Relaxed structures from a DFT study of a free-standing 0.68 nm thick (112) film of NbAs (I41md); 6 atomic layers, unlike faces with the top one Nb-terminated

They can include metastable forms, forms that only their symmetry keeps from distorting, and reference structures, such as a clean host or a free molecule. Many lattices were held, and may come from another functional.

A film (6 As and 6 Nb atoms), relaxed in PBEsol:
12
Lattice="4.9062 0 0 0 6.3826 0 0 0 19.9" pbc="T T F"
As 3.737 2.2 7.466
As 2.395 5.392 7.466
Nb 1.266 1.285 7.969
Nb 4.867 4.476 7.969
As 1.258 3.133 9.7
As 4.875 6.324 9.7
Nb 3.716 2.253 10.185
Nb 2.416 5.444 10.185
Nb 0.04 0.04 12.171
As 2.451 0.938 12.21
Nb 1.187 3.232 12.171
As 3.682 4.13 12.21

A film (6 As and 6 Nb atoms), relaxed in r2SCAN:
12
Lattice="4.9062 0 0 0 6.3826 0 0 0 19.9" pbc="T T F"
As 3.765 2.199 7.418
As 2.368 5.39 7.418
Nb 1.278 1.286 7.956
Nb 4.855 4.477 7.956
As 1.254 3.132 9.699
As 4.879 6.323 9.699
Nb 3.713 2.247 10.186
Nb 2.419 5.438 10.186
Nb 0.025 0.053 12.178
Nb 1.202 3.244 12.178
As 2.437 0.933 12.264
As 3.696 4.124 12.264

A film (6 As and 6 Nb atoms, net moment 4 μB), relaxed in r2SCAN:
12
Lattice="4.9062 0 0 0 6.3826 0 0 0 19.9" pbc="T T F"
As 3.796 2.164 7.396
As 2.336 5.356 7.396
Nb 1.322 1.287 7.967
Nb 4.811 4.479 7.967
As 1.242 3.174 9.721
As 4.891 6.365 9.721
Nb 3.682 2.275 10.172
Nb 2.451 5.466 10.172
Nb 0.023 0.026 12.199
As 2.463 0.924 12.245
Nb 1.204 3.217 12.199
As 3.67 4.115 12.245
